Relaxed structures: Bi(0001) on TaN(10−10) (tungsten carbide structure)

The metal film is strained to fit the substrate, and the learned potential PET-MAD placed it. DFT then relaxed the substrate's upper half and the film's two nearest planes, with the rest of the film rigid.

The strained film alone (36 Bi atoms), relaxed in r2SCAN+rVV10:
36
Lattice="-8.7895 0 0 2.9298 -11.5201 0 0 0 32.5862" pbc="T T F"
Bi -1.807 -10.838 16.97
Bi 2.597 -10.827 16.963
Bi -4.244 -6.989 16.968
Bi 0.15 -6.99 16.958
Bi -2.299 -3.151 16.966
Bi -6.673 -3.144 16.97
Bi -4.033 -9.539 18.622
Bi 0.362 -9.537 18.613
Bi -6.476 -5.702 18.615
Bi -2.077 -5.701 18.616
Bi -4.516 -1.859 18.634
Bi -0.127 -1.864 18.611
Bi -6.161 -8.245 21.199
Bi -1.766 -8.245 21.199
Bi -4.208 -4.405 21.199
Bi 0.187 -4.405 21.199
Bi -6.649 -0.565 21.199
Bi -2.254 -0.565 21.199
Bi -5.998 -10.805 22.811
Bi -1.603 -10.805 22.811
Bi -4.045 -6.965 22.811
Bi 0.35 -6.965 22.811
Bi -6.486 -3.125 22.811
Bi -2.092 -3.125 22.811
Bi -3.882 -9.525 25.21
Bi 0.513 -9.525 25.21
Bi -6.324 -5.685 25.21
Bi -1.929 -5.685 25.21
Bi -4.37 -1.845 25.21
Bi 0.024 -1.845 25.21
Bi -6.161 -8.245 26.823
Bi -1.766 -8.245 26.823
Bi -4.208 -4.405 26.823
Bi 0.187 -4.405 26.823
Bi -6.649 -0.565 26.823
Bi -2.254 -0.565 26.823

The substrate's slab alone (48 N and 48 Ta atoms), relaxed in r2SCAN+rVV10:
96
Lattice="-8.7895 0 0 2.9298 -11.5201 0 0 0 32.5862" pbc="T T F"
N -5.885 -8.658 5.5
N -2.955 -8.658 5.5
N -0.025 -8.658 5.5
N -5.885 -5.778 5.5
N -2.955 -5.778 5.5
N -0.025 -5.778 5.5
N -5.885 -2.898 5.5
N -2.955 -2.898 5.5
N -0.025 -2.898 5.5
N -5.885 -0.018 5.5
N -2.955 -0.018 5.5
N -0.025 -0.018 5.5
Ta -4.418 -10.097 5.959
Ta -1.488 -10.097 5.959
Ta 1.441 -10.097 5.959
Ta -4.418 -7.217 5.959
Ta -1.488 -7.217 5.959
Ta 1.441 -7.217 5.959
Ta -7.348 -4.337 5.959
Ta -4.418 -4.337 5.959
Ta -1.488 -4.337 5.959
Ta -7.348 -1.457 5.959
Ta -4.418 -1.457 5.959
Ta -1.488 -1.457 5.959
Ta -5.859 -8.641 8.303
Ta -2.93 -8.641 8.303
Ta 0 -8.641 8.303
Ta -5.859 -5.761 8.303
Ta -2.93 -5.761 8.303
Ta 0 -5.761 8.303
Ta -5.859 -2.881 8.303
Ta -2.93 -2.881 8.303
Ta 0 -2.881 8.303
Ta -5.859 -0.001 8.303
Ta -2.93 -0.001 8.303
Ta 0 -0.001 8.303
N -4.395 -10.08 9.175
N -1.465 -10.08 9.175
N 1.465 -10.08 9.175
N -4.395 -7.2 9.175
N -1.465 -7.2 9.175
N 1.465 -7.2 9.175
N -7.324 -4.32 9.175
N -4.395 -4.32 9.175
N -1.465 -4.32 9.175
N -7.325 -1.44 9.175
N -4.395 -1.44 9.175
N -1.465 -1.44 9.175
Ta -4.395 -8.64 10.866
Ta -1.465 -8.64 10.866
Ta 1.465 -8.64 10.866
Ta -4.395 -5.76 10.866
Ta -1.465 -5.76 10.866
Ta 1.465 -5.76 10.866
Ta -7.325 -2.88 10.866
Ta -4.395 -2.88 10.866
Ta -1.465 -2.88 10.866
Ta -7.324 0 10.866
Ta -4.395 0 10.866
Ta -1.465 0 10.866
N -5.859 -10.08 11.704
N -2.929 -10.08 11.704
N 0 -10.08 11.704
N -5.859 -7.2 11.704
N -2.929 -7.2 11.704
N 0 -7.2 11.704
N -5.859 -4.32 11.704
N -2.929 -4.32 11.704
N 0 -4.32 11.704
N -5.859 -1.44 11.704
N -2.929 -1.44 11.704
N 0 -1.44 11.704
Ta -5.859 -8.641 13.458
Ta -2.929 -8.641 13.458
Ta 0 -8.641 13.458
Ta -5.859 -5.761 13.458
Ta -2.93 -5.761 13.458
Ta 0 -5.761 13.458
Ta -5.859 -2.881 13.458
Ta -2.929 -2.881 13.458
Ta 0 -2.881 13.458
Ta -5.859 -0.001 13.458
Ta -2.929 -0.001 13.458
Ta 0 -0.001 13.458
N -4.395 -10.081 14.061
N -1.465 -10.081 14.061
N 1.465 -10.081 14.061
N -4.395 -7.201 14.061
N -1.465 -7.201 14.061
N 1.465 -7.201 14.061
N -7.324 -4.321 14.061
N -4.395 -4.321 14.061
N -1.465 -4.321 14.061
N -7.324 -1.44 14.061
N -4.395 -1.44 14.061
N -1.465 -1.44 14.061

The strained film alone (36 Bi atoms), relaxed in r2SCAN+rVV10:
36
Lattice="-8.7895 0 0 2.9298 -11.5201 0 0 0 32.5862" pbc="T T F"
Bi -1.925 -10.842 16.074
Bi 2.47 -10.842 16.074
Bi -4.366 -7.002 16.074
Bi 0.028 -7.002 16.074
Bi -6.808 -3.162 16.074
Bi -2.413 -3.162 16.074
Bi -4.155 -9.55 17.731
Bi 0.24 -9.55 17.731
Bi -6.596 -5.71 17.731
Bi -2.202 -5.71 17.731
Bi -4.643 -1.87 17.731
Bi -0.248 -1.87 17.731
Bi -6.238 -8.26 20.345
Bi -1.843 -8.26 20.345
Bi -4.285 -4.42 20.345
Bi 0.11 -4.42 20.345
Bi -6.726 -0.58 20.345
Bi -2.332 -0.58 20.345
Bi -1.681 -10.82 21.958
Bi 2.714 -10.82 21.958
Bi -4.122 -6.98 21.958
Bi 0.273 -6.98 21.958
Bi -6.564 -3.14 21.958
Bi -2.169 -3.14 21.958
Bi -3.959 -9.54 24.356
Bi 0.435 -9.54 24.356
Bi -6.401 -5.7 24.356
Bi -2.006 -5.7 24.356
Bi -4.448 -1.86 24.356
Bi -0.053 -1.86 24.356
Bi -6.238 -8.26 25.969
Bi -1.843 -8.26 25.969
Bi -4.285 -4.42 25.969
Bi 0.11 -4.42 25.969
Bi -6.726 -0.58 25.969
Bi -2.332 -0.58 25.969
